Relaxed point defects in Bi2Te2S (R-3m)

Each is one defect in a periodic cell, named by the atoms that it adds and removes. Nearby atoms may have rearranged, and its site needn't be the most stable one. Unless it was free, the lattice is the bulk crystal's, which may come from another functional.

One S vacancy (Bi20S9Te20, charge +2), loosely relaxed in r2SCAN+rVV10:
49
Lattice="10.6388 -3.6854 0 -4.2555 2.4569 -10.1796 0 14.7415 0" pbc="T T T"
S 0.028 2.458 -10.174
S 4.224 2.483 -10.178
Bi 2.15 1.242 -8.476
Bi 4.232 4.923 -8.458
Bi -2.099 8.608 -8.468
Bi 2.157 8.55 -8.461
Bi 6.382 8.566 -8.46
Bi -0.029 12.259 -8.5
Bi 6.385 1.282 -8.378
Bi -0.002 4.899 -8.436
Bi 4.228 12.229 -8.418
Bi -2.094 15.932 -8.406
Te 4.234 -0.02 -6.652
Te 6.36 3.644 -6.663
Te -2.136 3.681 -6.66
Te 2.107 3.675 -6.669
Te -0.008 7.376 -6.665
Te 4.249 7.365 -6.66
Te -2.146 11.041 -6.67
Te 6.365 11.022 -6.662
Te 2.138 11.058 -6.697
Te -0.049 14.748 -6.692
Te 6.436 -1.242 -3.492
Te 0.019 2.484 -3.523
Te 4.245 2.453 -3.49
Te 8.53 2.468 -3.515
Te 2.136 6.144 -3.531
Te 6.389 6.135 -3.521
Te 4.279 9.836 -3.517
Te 8.524 9.833 -3.524
Te 0.024 9.868 -3.523
Te 2.152 13.531 -3.53
Bi 8.477 -2.425 -1.772
Bi 2.156 1.277 -1.767
Bi -0.003 12.23 -1.8
Bi 6.412 1.248 -1.684
Bi 0 4.94 -1.724
Bi 8.478 4.901 -1.719
Bi 4.226 4.961 -1.723
Bi 2.154 8.586 -1.73
Bi 6.388 8.614 -1.745
Bi 4.235 12.268 -1.701
S 2.13 3.706 -0.001
S 6.42 3.688 -0.001
S 0 7.367 0.001
S 4.221 7.368 -0.003
S 8.509 7.35 0
S 2.164 11.032 -0.005
S 6.359 11.049 -0.011

One Te vacancy (Bi20S10Te19, charge +2), loosely relaxed in r2SCAN+rVV10:
49
Lattice="10.6388 -3.6854 0 -4.2555 2.4569 -10.1796 0 14.7415 0" pbc="T T T"
S 0.002 2.461 -10.169
S -2.119 6.136 -10.17
S 4.3 2.462 -10.146
Bi 2.158 1.21 -8.481
Bi -2.112 8.59 -8.466
Bi 4.251 12.266 -8.452
Bi 6.384 1.278 -8.387
Bi -0.034 4.895 -8.381
Bi 4.3 4.86 -8.401
Bi 6.358 8.548 -8.445
Bi 2.125 8.627 -8.43
Bi 0.021 12.256 -8.448
Bi -2.066 15.999 -8.378
Te 4.247 -0.036 -6.651
Te 2.128 3.652 -6.668
Te -0.002 7.378 -6.662
Te 4.238 7.378 -6.677
Te 2.113 11.037 -6.664
Te 6.38 11.045 -6.701
Te -2.146 11.053 -6.682
Te 0.004 14.734 -6.676
Te -2.169 3.668 -6.591
Te 6.398 3.701 -6.62
Te 2.121 6.117 -3.579
Te 0.023 9.818 -3.577
Te 0.03 2.444 -3.509
Te 4.309 2.465 -3.515
Te 8.526 2.454 -3.513
Te 6.398 6.162 -3.539
Te 4.271 9.841 -3.531
Te 8.52 9.85 -3.544
Te 2.154 13.525 -3.525
Bi 4.211 4.98 -1.774
Bi 8.531 4.966 -1.788
Bi 2.109 8.53 -1.79
Bi -0.038 12.251 -1.826
Bi 2.204 1.256 -1.743
Bi -0.009 4.901 -1.728
Bi 6.378 8.623 -1.75
Bi 8.688 -2.536 -1.635
Bi 6.388 1.451 -1.599
Bi 4.109 12.182 -1.643
S 10.506 -3.605 -0.098
S 6.387 3.566 -0.071
S 2.251 11.129 -0.112
S 0.039 7.368 -0.027
S 4.239 7.363 -0.025
S 8.521 7.37 -0.036
S 6.376 11.039 -0.007

One Bi vacancy (Bi19S10Te20, charge -3), loosely relaxed in r2SCAN+rVV10:
49
Lattice="10.6388 -3.6854 0 -4.2555 2.4569 -10.1796 0 14.7415 0" pbc="T T T"
S -2.115 13.531 -10.163
Bi -2.141 8.572 -8.495
Bi 2.113 8.614 -8.469
Bi 6.372 8.581 -8.47
Bi 6.303 1.167 -8.378
Bi 0.073 4.829 -8.398
Bi 4.17 4.812 -8.423
Bi 0.034 12.406 -8.401
Bi 4.256 12.392 -8.387
Bi -2.004 15.927 -8.366
Te 2.111 3.499 -6.818
Te 4.19 0.033 -6.705
Te 6.354 3.672 -6.672
Te -0.033 7.385 -6.683
Te 4.224 7.363 -6.704
Te -2.164 11.026 -6.71
Te 6.38 11.019 -6.688
Te 2.111 11.068 -6.663
Te 0.09 14.774 -6.714
Te -2.117 3.679 -6.642
Te 2.17 6.172 -3.557
Te 6.387 -1.226 -3.501
Te 4.276 2.443 -3.506
Te -0.014 2.452 -3.543
Te 8.503 2.456 -3.514
Te 6.411 6.129 -3.535
Te 0.016 9.856 -3.488
Te 4.281 9.884 -3.492
Te 8.55 9.852 -3.499
Te 2.154 13.51 -3.471
Bi 4.233 4.93 -1.751
Bi 8.512 -2.42 -1.686
Bi 2.148 1.245 -1.676
Bi 6.378 1.205 -1.682
Bi -0.03 4.867 -1.72
Bi 8.483 4.916 -1.743
Bi 2.125 8.572 -1.724
Bi 6.393 8.659 -1.697
Bi -0.009 12.32 -1.684
Bi 4.282 12.314 -1.658
S 8.605 0.045 -0.083
S 4.172 0.076 -0.068
S 2.117 3.711 -0.059
S 6.405 10.952 -0.065
S 10.624 -3.669 -0.005
S 6.381 3.696 -0.002
S 4.253 7.349 -0.019
S 0.033 7.372 -0.049
S 8.488 7.351 -0.017

One Bi vacancy (Bi19S10Te20, charge -2, atomic moments summing to 0.6 μB), relaxed in r2SCAN+rVV10:
49
Lattice="10.6388 -3.6854 0 -4.2555 2.4569 -10.1796 0 14.7415 0" pbc="T T T"
S 2.113 6.143 -10.177
S -2.115 13.542 -10.167
Bi -2.14 8.578 -8.481
Bi 2.111 8.596 -8.457
Bi 6.371 8.582 -8.456
Bi 6.3 1.195 -8.391
Bi 0.064 4.832 -8.386
Bi 4.172 4.82 -8.426
Bi 4.243 12.346 -8.398
Bi 0.038 12.364 -8.429
Bi -2.001 15.945 -8.393
Te 2.123 3.507 -6.798
Te 6.349 3.676 -6.666
Te -0.029 7.38 -6.67
Te 4.227 7.358 -6.695
Te -2.156 11.04 -6.694
Te 6.393 11.035 -6.674
Te 2.099 11.055 -6.661
Te 0.145 14.77 -6.747
Te 4.204 -0.003 -6.612
Te -2.135 3.67 -6.627
Te -0.009 2.481 -3.567
Te 2.165 6.178 -3.557
Te 6.367 -1.208 -3.538
Te 4.278 2.448 -3.505
Te 8.505 2.461 -3.503
Te 6.407 6.117 -3.542
Te 0.008 9.848 -3.492
Te 8.55 9.849 -3.532
Te 4.274 9.887 -3.5
Te 2.152 13.506 -3.472
Bi 4.233 4.939 -1.758
Bi 8.533 -2.42 -1.736
Bi 2.152 1.245 -1.685
Bi 6.379 1.215 -1.69
Bi -0.026 4.874 -1.713
Bi 8.48 4.92 -1.734
Bi 2.12 8.577 -1.726
Bi 6.39 8.658 -1.717
Bi -0.013 12.311 -1.698
Bi 4.282 12.31 -1.667
S 8.613 0.026 -0.073
S 4.149 0.079 -0.062
S 6.425 10.939 -0.068
S 10.602 -3.664 0
S 2.105 3.704 -0.033
S 0.038 7.382 -0.032
S 4.253 7.35 -0.013
S 8.493 7.378 -0.006

One interstitial S atom (Bi20S11Te20, charge -2), loosely relaxed in r2SCAN+rVV10:
51
Lattice="10.6388 -3.6854 0 -4.2555 2.4569 -10.1796 0 14.7415 0" pbc="T T T"
S 0.008 9.855 -10.156
S -2.123 13.488 -10.176
S -0.033 2.44 -10.084
S 4.261 2.434 -10.146
S -4.22 2.498 -10.137
S -2.135 6.12 -10.114
S -3.847 9.541 -10.065
S 4.298 10.355 -10.066
S 2.15 13.554 -10.136
S 1.664 5.855 -9.974
Bi 4.271 5.034 -8.663
Bi 6.265 8.506 -8.711
Bi 2.153 8.485 -8.569
Bi -2.027 8.555 -8.362
Bi -0.005 12.265 -8.428
Bi -2.166 15.941 -8.364
Bi 6.35 1.248 -8.265
Bi 2.145 1.276 -8.323
Bi 4.292 12.379 -8.337
Bi -0.078 4.889 -8.209
Te 6.352 3.779 -6.659
Te 4.259 7.386 -6.738
Te 6.342 10.885 -6.719
Te 2.146 11.003 -6.748
Te -2.207 11.093 -6.725
Te 2.194 3.752 -6.646
Te -0.013 14.715 -6.62
Te 4.196 0.175 -6.466
Te -2.344 3.499 -6.478
Te 0.172 7.367 -6.505
Te 8.495 1.996 -3.637
Te 6.07 6.363 -3.59
Te 0.359 10.086 -3.614
Te 0.08 2.378 -3.467
Te 4.287 2.487 -3.45
Te 2.114 6.119 -3.491
Te 4.31 9.889 -3.457
Te 8.545 9.853 -3.481
Te 2.219 13.59 -3.451
Te 6.352 -1.302 -3.42
Bi 8.531 4.89 -2.761
Bi 8.518 -2.441 -1.662
Bi 0.029 4.844 -1.69
Bi 4.193 4.897 -1.656
Bi 2.183 8.595 -1.714
Bi 0.031 12.398 -1.663
Bi 2.16 1.243 -1.615
Bi 6.308 1.173 -1.638
Bi 6.418 8.678 -1.642
Bi 4.234 12.291 -1.625
S 8.446 4.906 -0.231

One interstitial S atom (Bi20S11Te20, charge -1, atomic moments summing to 0.6 μB), loosely relaxed in r2SCAN+rVV10:
51
Lattice="10.6388 -3.6854 0 -4.2555 2.4569 -10.1796 0 14.7415 0" pbc="T T T"
S -0.003 9.856 -10.159
S -0.036 2.432 -10.096
S 4.276 2.437 -10.144
S -4.228 2.482 -10.142
S -2.154 6.1 -10.122
S -3.845 9.547 -10.065
S 4.311 10.354 -10.084
S 2.138 13.544 -10.144
S 1.668 5.883 -9.956
Bi 6.287 8.513 -8.692
Bi 4.282 5.007 -8.643
Bi 2.143 8.475 -8.542
Bi -2.033 8.555 -8.369
Bi -0.012 12.272 -8.41
Bi -2.163 15.935 -8.364
Bi 6.348 1.244 -8.259
Bi 2.145 1.261 -8.326
Bi 4.281 12.361 -8.342
Bi -0.071 4.878 -8.205
Te 6.34 3.774 -6.658
Te 4.276 7.375 -6.734
Te 6.34 10.892 -6.713
Te 2.128 10.999 -6.698
Te -2.216 11.085 -6.721
Te 2.206 3.736 -6.648
Te -0.017 14.725 -6.614
Te 4.188 0.139 -6.471
Te -2.342 3.503 -6.474
Te 0.168 7.351 -6.507
Te 0.369 10.085 -3.679
Te 8.47 2.067 -3.612
Te 6.094 6.311 -3.589
Te 0.062 2.401 -3.473
Te 2.128 6.127 -3.491
Te 4.314 9.888 -3.481
Te 8.54 9.861 -3.482
Te 2.217 13.58 -3.482
Te 6.374 -1.257 -3.418
Te 4.284 2.479 -3.442
Bi 8.555 4.916 -2.768
Bi 8.521 -2.433 -1.663
Bi 0.048 4.844 -1.667
Bi 2.197 8.594 -1.714
Bi 0.024 12.407 -1.675
Bi 2.144 1.235 -1.632
Bi 6.283 1.186 -1.597
Bi 4.184 4.885 -1.642
Bi 6.418 8.694 -1.639
Bi 4.231 12.292 -1.646
S 8.452 4.925 -0.267
S 2.144 11.048 0.001

One interstitial Te atom (Bi20S10Te21, charge -2), relaxed in r2SCAN+rVV10:
51
Lattice="10.6388 -3.6854 0 -4.2555 2.4569 -10.1796 0 14.7415 0" pbc="T T T"
S 4.282 2.411 -10.103
S -4.188 2.527 -10.114
S -2.098 6.135 -10.091
S -0.013 9.876 -10.141
S -2.125 13.452 -10.146
S 2.181 13.535 -10.094
S -0.004 2.476 -10.028
S -3.914 9.542 -10.027
S 4.379 10.371 -10.001
S 1.577 5.833 -9.756
Bi 4.214 4.984 -8.654
Bi 6.228 8.547 -8.731
Bi 2.061 8.488 -8.535
Bi -2.072 8.569 -8.388
Bi 0.015 12.268 -8.401
Bi -2.154 15.917 -8.354
Bi 2.152 1.273 -8.274
Bi 4.336 12.388 -8.29
Bi 6.36 1.206 -8.227
Bi -0.122 4.889 -8.026
Te 4.224 7.373 -6.803
Te 6.329 3.793 -6.672
Te 6.368 10.832 -6.704
Te 2.168 10.998 -6.73
Te -2.229 11.109 -6.738
Te 2.211 3.737 -6.567
Te -0.006 14.711 -6.581
Te 4.196 0.215 -6.393
Te -2.442 3.36 -6.398
Te 0.161 7.456 -6.417
Bi 8.509 4.884 -3.768
Te 8.543 1.841 -3.651
Te 5.925 6.505 -3.744
Te 0.447 10.131 -3.612
Te 0.101 2.354 -3.43
Te 4.346 2.503 -3.43
Te 2.141 6.096 -3.443
Te 4.315 9.899 -3.375
Te 8.557 9.852 -3.447
Te 2.283 13.609 -3.416
Te 6.365 -1.255 -3.336
Bi 4.292 4.939 -1.666
Bi 2.168 8.594 -1.666
Bi 8.537 -2.452 -1.607
Bi 6.371 1.224 -1.596
Bi 2.213 1.266 -1.579
Bi 0.066 4.818 -1.641
Bi 6.436 8.625 -1.649
Bi 0.066 12.411 -1.646
Bi 4.255 12.311 -1.539
Te 8.195 4.881 -0.919

One interstitial Te atom (Bi20S10Te21, charge -1, atomic moments summing to 0.6 μB), relaxed in r2SCAN+rVV10:
51
Lattice="10.6388 -3.6854 0 -4.2555 2.4569 -10.1796 0 14.7415 0" pbc="T T T"
S -4.16 2.509 -10.083
S -4.164 9.711 -10.059
S -2.148 13.484 -10.091
S 2.177 13.495 -10.087
S 4.272 2.42 -10.036
S 0.023 2.467 -10.002
S -2.042 6.136 -10.01
S 4.39 10.157 -10.032
S 1.856 5.672 -9.734
Bi 2.057 8.509 -8.56
Bi -2.166 8.602 -8.474
Bi 6.316 8.593 -8.491
Bi 4.171 4.864 -8.353
Bi 0.039 12.257 -8.437
Bi 4.331 12.309 -8.354
Bi 2.175 1.219 -8.253
Bi 6.411 1.163 -8.269
Bi -2.101 15.9 -8.334
Bi -0.103 4.839 -8.114
Te 2.159 10.953 -6.751
Te 4.104 7.433 -6.734
Te -2.156 11.094 -6.673
Te 6.415 3.689 -6.587
Te 0.041 7.473 -6.572
Te 6.375 10.939 -6.597
Te 0.018 14.668 -6.563
Te 4.252 0.068 -6.446
Te -2.321 3.436 -6.415
Te 2.134 3.642 -6.441
Bi 8.413 4.943 -4.044
Te 5.892 6.713 -3.961
Te 8.652 1.914 -3.565
Te 0.329 10.095 -3.558
Te 6.404 -1.305 -3.363
Te 0.115 2.411 -3.369
Te 4.415 2.492 -3.444
Te 2.121 6.11 -3.417
Te 4.235 9.922 -3.362
Te 8.578 9.893 -3.428
Te 2.267 13.633 -3.388
Bi 4.583 5.042 -1.842
Bi 6.409 8.684 -1.699
Bi 8.574 -2.432 -1.591
Bi 6.434 1.16 -1.62
Bi 2.259 1.314 -1.573
Bi 0.115 4.881 -1.558
Bi 2.096 8.555 -1.629
Bi 4.242 12.326 -1.556
Bi 0.054 12.391 -1.623
Te 7.714 4.942 -1.216
S 4.202 7.463 -0.004

One interstitial Bi atom (Bi21S10Te20, charge +5), loosely relaxed in r2SCAN+rVV10:
51
Lattice="10.6388 -3.6854 0 -4.2555 2.4569 -10.1796 0 14.7415 0" pbc="T T T"
S -0.213 2.387 -10.156
S 6.372 6.186 -10.172
S -2.1 13.514 -10.172
S 2.308 13.382 -10.115
Bi 2.203 1.34 -8.711
Bi -2.112 8.302 -8.624
Bi 6.36 8.263 -8.615
Bi 6.4 1.233 -8.466
Bi 0.042 4.917 -8.519
Bi 0.045 12.088 -8.451
Bi 4.157 12.381 -8.5
Bi -2.086 16.225 -8.537
Bi 4.259 4.86 -8.414
Bi 2.182 8.557 -8.448
Te 4.088 0.108 -6.774
Te 2.093 3.622 -6.753
Te -2.057 10.699 -6.764
Te 6.379 3.663 -6.697
Te -2.062 3.82 -6.7
Te 0.013 7.32 -6.739
Te 4.263 7.321 -6.668
Te 2.164 10.981 -6.691
Te -0.001 14.711 -6.667
Bi 7.986 9.931 -6.003
Te 6.112 12.14 -5.861
Te 0.012 2.465 -3.625
Te 4.263 2.502 -3.649
Te 8.559 2.543 -3.639
Te 2.136 6.148 -3.639
Te 6.391 6.154 -3.597
Te 0.069 9.851 -3.557
Te 6.379 -1.195 -3.461
Te 4.309 9.755 -3.524
Te 2.198 13.413 -3.549
Te 8.595 9.779 -3.237
Bi 2.137 1.198 -1.879
Bi 6.42 1.566 -1.856
Bi 0.021 4.905 -1.926
Bi 4.228 4.915 -1.854
Bi 8.517 5.01 -1.834
Bi 2.14 8.546 -1.819
Bi 8.646 -2.351 -1.689
Bi 6.275 8.458 -1.676
Bi 4.163 12.169 -1.73
Bi 0.203 12.112 -1.59
S 2.099 3.614 -0.113
S 6.403 3.644 -0.149
S 0.039 0.04 -0.045
S 8.502 -0.001 -0.036
S 4.269 7.343 -0.024
S 8.623 7.293 -0.017

One interstitial Bi atom (Bi21S10Te20, charge +3), relaxed in r2SCAN+rVV10:
51
Lattice="10.6388 -3.6854 0 -4.2555 2.4569 -10.1796 0 14.7415 0" pbc="T T T"
S -0.003 9.783 -10.155
S -4.214 17.177 -10.169
S 2.138 13.526 -10.124
Bi 6.42 8.608 -8.712
Bi 4.263 4.76 -8.52
Bi -2.163 8.42 -8.505
Bi 2.037 8.646 -8.494
Bi 4.19 12.33 -8.487
Bi 0.07 12.385 -8.455
Bi -2.013 16.051 -8.509
Bi 6.399 1.134 -8.41
Bi 0.045 4.924 -8.414
Bi 2.146 1.248 -8.348
Te 4.233 7.294 -6.83
Te -2.095 10.977 -6.821
Te 6.401 11.118 -6.81
Te 6.347 3.64 -6.678
Te -0.039 7.38 -6.668
Te 2.101 11.067 -6.673
Te 4.248 -0.024 -6.625
Te -2.119 3.682 -6.639
Te 2.137 3.704 -6.624
Te -0.015 14.752 -6.625
Bi 6.388 8.596 -5.093
Te -0.006 2.438 -3.564
Te 8.523 2.483 -3.565
Te 2.145 6.131 -3.567
Te 6.421 -1.187 -3.507
Te 4.25 2.462 -3.55
Te 0.031 9.817 -3.517
Te 2.167 13.499 -3.521
Te 6.373 6.075 -3.377
Te 4.23 9.906 -3.364
Te 8.542 9.903 -3.359
Bi 2.086 1.215 -1.774
Bi 6.372 1.322 -1.778
Bi -0.014 4.894 -1.841
Bi 8.507 -2.303 -1.665
Bi 4.143 4.833 -1.677
Bi 8.583 4.866 -1.696
Bi 2.062 8.498 -1.73
Bi 0.095 12.235 -1.69
Bi 4.294 12.463 -1.682
Bi 6.351 8.591 -1.476
S -0.004 7.355 -0.061
S 4.265 0.027 0.001
S 8.513 0 -0.003
S 2.122 3.657 -0.008
S 6.345 3.706 -0.018
S 8.515 7.369 -0.002
S 2.138 11.1 -0.03

One interstitial Bi atom (Bi21S10Te20, charge +4, atomic moments summing to 0.6 μB), relaxed in r2SCAN+rVV10:
51
Lattice="10.6388 -3.6854 0 -4.2555 2.4569 -10.1796 0 14.7415 0" pbc="T T T"
S 4.217 2.522 -10.158
S 6.357 6.259 -10.157
S -2.084 13.504 -10.174
Bi 2.194 1.322 -8.658
Bi 4.13 12.289 -8.674
Bi -2.128 8.261 -8.642
Bi 6.331 8.383 -8.628
Bi 0.065 4.888 -8.501
Bi 0.081 12.141 -8.493
Bi -2.133 16.179 -8.536
Bi 6.397 1.187 -8.442
Bi 4.24 4.916 -8.379
Bi 2.149 8.531 -8.449
Te 4.179 -0.024 -6.786
Te -2.07 10.699 -6.809
Te 2.11 3.63 -6.687
Te 6.379 3.647 -6.696
Te -2.085 3.782 -6.681
Te -0.027 7.329 -6.719
Te 2.178 11.026 -6.724
Te 0.058 14.744 -6.658
Te 4.261 7.374 -6.646
Te 6.146 11.785 -6.444
Bi 8.176 9.797 -5.858
Te -0.009 2.495 -3.569
Te 4.276 2.468 -3.617
Te 8.526 2.486 -3.577
Te 2.148 6.153 -3.596
Te 6.392 6.158 -3.595
Te 0.043 9.849 -3.559
Te 4.309 9.807 -3.56
Te 2.178 13.45 -3.578
Te 6.411 -1.136 -3.481
Te 8.59 9.865 -3.054
Bi 2.134 1.178 -1.862
Bi 0.032 4.938 -1.888
Bi 6.374 1.384 -1.795
Bi 4.256 4.876 -1.822
Bi 8.492 4.958 -1.824
Bi 2.137 8.595 -1.814
Bi 4.251 12.262 -1.789
Bi 8.508 -2.19 -1.667
Bi 6.21 8.472 -1.696
Bi 0.241 12.136 -1.608
S 2.152 3.602 -0.109
S 0.099 -0.007 -0.013
S 4.174 -0.007 -0.005
S 6.385 3.714 -0.041
S 8.605 7.29 -0.016
S 4.245 7.358 -0.014
S 6.363 11.04 -0.004

Bi in place of one S atom (Bi21S9Te20, charge -1), loosely relaxed in r2SCAN+rVV10:
50
Lattice="10.6388 -3.6854 0 -4.2555 2.4569 -10.1796 0 14.7415 0" pbc="T T T"
S -4.255 9.832 -10.178
S 0.003 9.843 -10.176
S 4.246 9.83 -10.172
S -2.124 13.511 -10.167
S 2.136 13.513 -10.173
Bi -0.009 4.891 -8.48
Bi 4.263 4.913 -8.451
Bi 6.373 8.607 -8.456
Bi 2.145 1.199 -8.445
Bi 6.396 1.272 -8.378
Bi -2.137 8.601 -8.446
Bi 2.105 8.59 -8.439
Bi 4.21 12.249 -8.366
Bi 0.009 12.275 -8.418
Bi -2.091 15.934 -8.366
Te 2.111 3.679 -6.686
Te -0.04 7.326 -6.685
Te 4.22 7.373 -6.676
Te -2.16 11.07 -6.672
Te 4.222 0.019 -6.645
Te -2.121 3.696 -6.632
Te 6.373 3.825 -6.602
Te 2.014 10.964 -6.586
Te 6.361 11.028 -6.624
Te 0.095 14.675 -6.589
Te 6.287 -1.163 -3.592
Te 0.023 2.48 -3.56
Te 4.376 2.551 -3.597
Te 0.014 9.685 -3.583
Te 8.506 9.817 -3.552
Te 8.543 2.442 -3.511
Te 2.164 6.139 -3.51
Te 6.424 6.186 -3.5
Te 4.272 9.835 -3.498
Te 2.161 13.486 -3.543
Bi 8.467 -2.425 -1.812
Bi 6.37 1.234 -1.758
Bi 2.182 1.25 -1.824
Bi -0.012 12.24 -1.805
Bi 0.008 4.894 -1.734
Bi 4.279 4.921 -1.743
Bi 8.522 4.905 -1.74
Bi 2.119 8.599 -1.73
Bi 6.39 8.623 -1.705
Bi 4.239 12.31 -1.73
Bi 0.001 0.003 -0.001
S 4.247 0.009 -0.023
S 8.51 0.001 -0.013
S 2.142 3.684 -0.006
S 6.385 3.671 -0.005

Bi in place of one Te atom (Bi21S10Te19, charge -1), loosely relaxed in r2SCAN+rVV10:
50
Lattice="10.6388 -3.6854 0 -4.2555 2.4569 -10.1796 0 14.7415 0" pbc="T T T"
S -0.005 2.458 -10.169
S 6.368 6.154 -10.159
S 0.011 9.838 -10.163
S 4.26 9.827 -10.154
S 2.136 13.501 -10.156
S 2.121 6.22 -10.135
S -2.182 13.469 -10.11
S -4.167 17.146 -10.128
Bi 2.111 1.22 -8.47
Bi 6.382 1.205 -8.491
Bi 0.027 4.896 -8.491
Bi 4.246 4.904 -8.477
Bi -2.126 15.953 -8.473
Bi -2.116 8.594 -8.44
Bi 2.146 8.573 -8.436
Bi 6.406 8.598 -8.427
Bi 0.02 12.295 -8.44
Bi 4.263 12.276 -8.445
Te 4.235 0.017 -6.691
Te -2.13 3.692 -6.695
Te 2.104 3.675 -6.68
Te 6.358 3.665 -6.691
Te 4.228 7.33 -6.651
Te -0.025 7.351 -6.67
Te -2.131 11.04 -6.652
Te 0.005 14.737 -6.65
Te 2.128 11.067 -6.649
Te 6.374 11.055 -6.64
Bi 6.397 -1.228 -3.773
Te 0.033 2.485 -3.51
Te 4.262 2.478 -3.513
Te 8.54 2.483 -3.504
Te 2.15 6.167 -3.479
Te 6.408 6.154 -3.491
Te 0.025 9.836 -3.483
Te 4.276 9.821 -3.496
Te 8.543 9.815 -3.502
Te 2.138 13.523 -3.507
Bi 8.424 -2.398 -1.848
Bi 6.388 1.139 -1.849
Bi 4.333 12.346 -1.826
Bi 2.115 1.231 -1.726
Bi -0.005 4.929 -1.716
Bi 4.269 4.917 -1.71
Bi 8.508 4.923 -1.701
Bi 2.136 8.63 -1.692
Bi 6.388 8.619 -1.699
Bi 0.014 12.302 -1.695
S 8.512 0.003 -0.008
S 2.13 3.69 -0.004

Te in place of one Bi atom (Bi37S19Te39, charge +1), relaxed in r2SCAN+rVV10:
95
Lattice="-4.2555 9.8277 -10.1796 -14.8943 3.6854 0 -4.2555 12.2846 10.1796" pbc="T T T"
Bi -17.029 12.276 -8.464
Bi -12.779 12.271 -8.463
Bi -8.518 12.255 -8.466
Te -4.255 7.365 -6.698
Te -14.898 11.048 -6.697
Te -10.642 11.043 -6.697
Te -6.384 11.041 -6.697
Te -17.02 14.737 -6.698
Te -12.759 14.748 -6.702
Te -10.643 6.141 -3.508
Te -6.386 6.149 -3.504
Te -17.023 9.832 -3.505
Te -12.759 9.825 -3.511
Te -8.509 9.828 -3.502
Te -4.256 9.83 -3.499
Te -14.894 13.508 -3.508
Te -10.63 13.512 -3.487
Te -6.385 13.514 -3.501
Te -17.035 17.204 -3.508
Te -12.762 17.201 -3.502
Te -8.518 17.2 -3.491
Bi -14.882 8.603 -1.751
Bi -14.898 15.974 -1.754
Bi -12.759 4.919 -1.731
Bi -8.514 4.921 -1.742
Bi -4.252 4.925 -1.743
Bi -10.633 8.592 -1.74
Bi -6.381 8.603 -1.736
Bi -17.022 12.289 -1.736
Bi -12.77 12.279 -1.743
Bi -8.502 12.284 -1.739
Bi -19.148 15.972 -1.733
Bi -10.63 15.981 -1.731
Bi -6.373 15.977 -1.734
Bi -17.028 19.668 -1.748
Bi -12.757 19.668 -1.732
Bi -8.499 19.664 -1.725
S -0.002 0.006 -0.006
S -10.638 3.687 -0.008
S -6.385 3.694 -0.006
S -2.126 3.694 -0.009
S -12.769 7.371 -0.01
S -8.512 7.371 -0.011
S -4.256 7.395 0.013
S -14.891 11.038 -0.015
S -10.637 11.047 -0.002
S -6.363 11.04 0.018
S -17.051 14.725 0.008
S -12.787 14.733 -0.009
S -8.51 14.729 0.001
S -19.155 18.426 -0.014
S -14.922 18.419 -0.016
S -10.64 18.419 -0.007
S -21.281 22.109 -0.009
S -17.027 22.114 -0.01
S -12.775 22.1 -0.009
Bi -14.9 6.132 1.718
Bi -10.647 6.135 1.714
Bi -6.382 6.093 1.668
Bi -17.045 9.782 1.673
Bi -12.783 9.814 1.718
Bi -8.55 9.844 1.669
Te -4.277 9.816 1.733
Bi -14.888 13.532 1.669
Bi -10.666 13.509 1.722
Bi -6.429 13.51 1.679
Bi -16.999 17.196 1.669
Bi -12.769 17.202 1.717
Bi -8.517 17.194 1.719
Bi -19.16 20.873 1.713
Bi -14.908 20.874 1.716
Bi -10.643 20.873 1.715
Te -6.306 8.64 3.413
Te -17.113 12.323 3.412
Te -19.153 15.865 3.417
Te -4.26 4.892 3.465
Te -14.911 8.603 3.483
Te -10.624 8.594 3.483
Te -12.797 12.278 3.478
Te -8.528 12.281 3.471
Te -14.896 15.966 3.467
Te -10.647 15.971 3.481
Te -6.381 15.95 3.479
Te -17.036 19.63 3.477
Te -12.77 19.653 3.482
Te -14.912 11.072 6.664
Te -10.639 11.062 6.677
Te -6.388 11.06 6.69
Te -17.026 14.747 6.685
Te -12.77 14.744 6.681
Te -8.512 14.755 6.686
Te -19.151 18.409 6.671
Bi -14.892 13.525 8.447
Bi -10.638 13.513 8.443
Bi -6.375 13.516 8.448
